Relaxed crystal structures

Rb2WO4 (Fd-3m), relaxed in r2SCAN:
{"group": "Fd-3m", "origin": 2, "cell": {"a": 10.334}, "sites": [["Rb", "16c", 0, 0, 0], ["W", "8b", 0.375, 0.375, 0.375], ["O", "32e", 0.2752, 0.2752, 0.2752]]}

Ra2GeO4 (Pnma), relaxed in r2SCAN:
{"group": "Pnma", "cell": {"a": 7.824, "b": 6.047, "c": 10.725}, "sites": [["Ra", "4c", 0.6586, 0.25, 0.4189], ["Ra", "4c", 0.9933, 0.25, 0.6962], ["Ge", "4c", 0.2246, 0.25, 0.4213], ["O", "4c", 0.0005, 0.25, 0.4173], ["O", "4c", 0.3098, 0.25, 0.5751], ["O", "8d", 0.3077, 0.0106, 0.3504]]}

Ra2SiO4 (Pnma), relaxed in r2SCAN:
{"group": "Pnma", "cell": {"a": 7.748, "b": 5.924, "c": 10.474}, "sites": [["Ra", "4c", 0.6631, 0.25, 0.4129], ["Ra", "4c", 0.9908, 0.25, 0.6933], ["Si", "4c", 0.231, 0.25, 0.4197], ["O", "4c", 0.0204, 0.25, 0.4137], ["O", "4c", 0.3046, 0.25, 0.5677], ["O", "8d", 0.3081, 0.0231, 0.3507]]}

Ra2TiO4 (P21/c), relaxed in r2SCAN:
{"group": "P2_1/n", "cell": {"a": 6.234, "b": 7.895, "c": 10.806, "beta": 92.74}, "sites": [["Ra", "4e", 0.2633, 0.3381, 0.5781], ["Ra", "4e", 0.27, 1.0014, 0.3015], ["Ti", "4e", 0.2432, 0.7776, 0.5822], ["O", "4e", 0.2812, 0.0031, 0.5712], ["O", "4e", 0.0238, 0.729, 0.6814], ["O", "4e", 0.4948, 0.6796, 0.6376], ["O", "4e", 0.1832, 0.6864, 0.4287]]}

Ra2TiO4 (P21/c), relaxed in HSE06:
{"group": "P2_1/n", "cell": {"a": 6.262, "b": 7.876, "c": 10.807, "beta": 93.05}, "sites": [["Ra", "4e", 0.2647, 0.336, 0.5758], ["Ra", "4e", 0.2723, -0.0019, 0.3004], ["Ti", "4e", 0.242, 0.7792, 0.5831], ["O", "4e", 0.2835, 0.0025, 0.5671], ["O", "4e", 0.0274, 0.7377, 0.6855], ["O", "4e", 0.4925, 0.6808, 0.6373], ["O", "4e", 0.1757, 0.6852, 0.4317]]}

Ra2TiO4 (C2/m), relaxed in r2SCAN:
{"group": "C2/m", "cell": {"a": 12.788, "b": 6.055, "c": 7.769, "beta": 117.94}, "sites": [["Ra", "4i", 0.5294, 0, 0.2523], ["Ra", "4i", 0.8404, 0, 0.2378], ["Ti", "4i", 0.1791, 0, 0.224], ["O", "4i", 0.3421, 0, 0.3547], ["O", "4i", 0.1008, 0, 0.3699], ["O", "8j", 0.1407, 0.2453, 0.0722]]}

Ra2TiO4 (Pna21), relaxed in r2SCAN:
{"group": "Pna2_1", "cell": {"a": 7.901, "b": 10.835, "c": 6.188}, "sites": [["Ra", "4a", 0.6622, 0.4201, 0.263], ["Ra", "4a", 1.0022, 0.6983, 0.2589], ["Ti", "4a", 0.2185, 0.4153, 0.2709], ["O", "4a", 0.9929, 0.4315, 0.3083], ["O", "4a", 0.2718, 0.3102, 0.0519], ["O", "4a", 0.3041, 0.3586, 0.524], ["O", "4a", 0.3186, 0.5655, 0.2243]]}
